Relaxed crystal structures

TbCd3 (Cmcm), relaxed in PBE:
{"group": "Cmcm", "cell": {"a": 6.995, "b": 11.12, "c": 4.931}, "sites": [["Tb", "4c", 0, 0.1432, 0.25], ["Cd", "4c", 0, 0.6727, 0.25], ["Cd", "8g", 0.221, 0.409, 0.25]]}

LuScPt2 (Cmcm), relaxed in PBE:
{"group": "Cmcm", "cell": {"a": 6.754, "b": 9.579, "c": 4.74}, "sites": [["Lu", "4c", 0, 0.3726, 0.25], ["Sc", "4c", 0, 0.8743, 0.25], ["Pt", "8g", 0.2375, 0.119, 0.25]]}

ScPt2Al (Cmcm), relaxed in PBE:
{"group": "Cmcm", "cell": {"a": 5.809, "b": 9.646, "c": 4.644}, "sites": [["Sc", "4c", 0, 0.3539, 0.25], ["Al", "4c", 0, 0.8584, 0.25], ["Pt", "8g", 0.2433, 0.1006, 0.25]]}

TmPt (Pm-3m), relaxed in PBE:
{"group": "Pm-3m", "cell": {"a": 3.448}, "sites": [["Tm", "1a", 0, 0, 0], ["Pt", "1b", 0.5, 0.5, 0.5]]}

HoPt (Pm-3m), relaxed in PBE:
{"group": "Pm-3m", "cell": {"a": 3.478}, "sites": [["Ho", "1a", 0, 0, 0], ["Pt", "1b", 0.5, 0.5, 0.5]]}

HfPt (Pmma), relaxed in PBE:
{"group": "Pmma", "cell": {"a": 4.606, "b": 3.211, "c": 5.011}, "sites": [["Hf", "2e", 0.25, 0, 0.226], ["Pt", "2f", 0.25, 0.5, 0.6948]]}
